Relaxed surfaces of BaSbTe3 (P21/c)

Miller indices refer to the conventional cell with roughly a = 17.1 Å, b = 4.6 Å, c = 9.4 Å, beta = 90.5°. A slab's termination, or an adsorbate's site, needn't be the most stable one. Unless it was free, the lattice is the bulk crystal's, which may come from another functional.

A (100) slab (4 Ba, 4 Sb and 12 Te atoms), relaxed in r2SCAN:
20
Lattice="4.663 0 0 0 9.539 0 0 0 28.977" pbc="T T F"
Te 3.487 4.686 7.898
Te 3.507 9.455 7.898
Sb 1.18 1.684 8.036
Sb 1.151 6.453 8.036
Te 1.168 2.088 10.781
Te 1.164 6.858 10.781
Ba 3.546 4.48 11.712
Ba 3.449 9.25 11.712
Te 3.738 2.051 14.482
Te 1.407 4.514 14.495
Te 3.256 6.82 14.482
Te 0.925 9.283 14.495
Ba 1.214 2.085 17.265
Ba 1.117 6.854 17.265
Te 3.499 4.476 18.196
Te 3.495 9.246 18.196
Sb 3.483 0.112 20.941
Sb 3.512 4.881 20.941
Te 1.156 1.879 21.08
Te 1.176 6.649 21.08
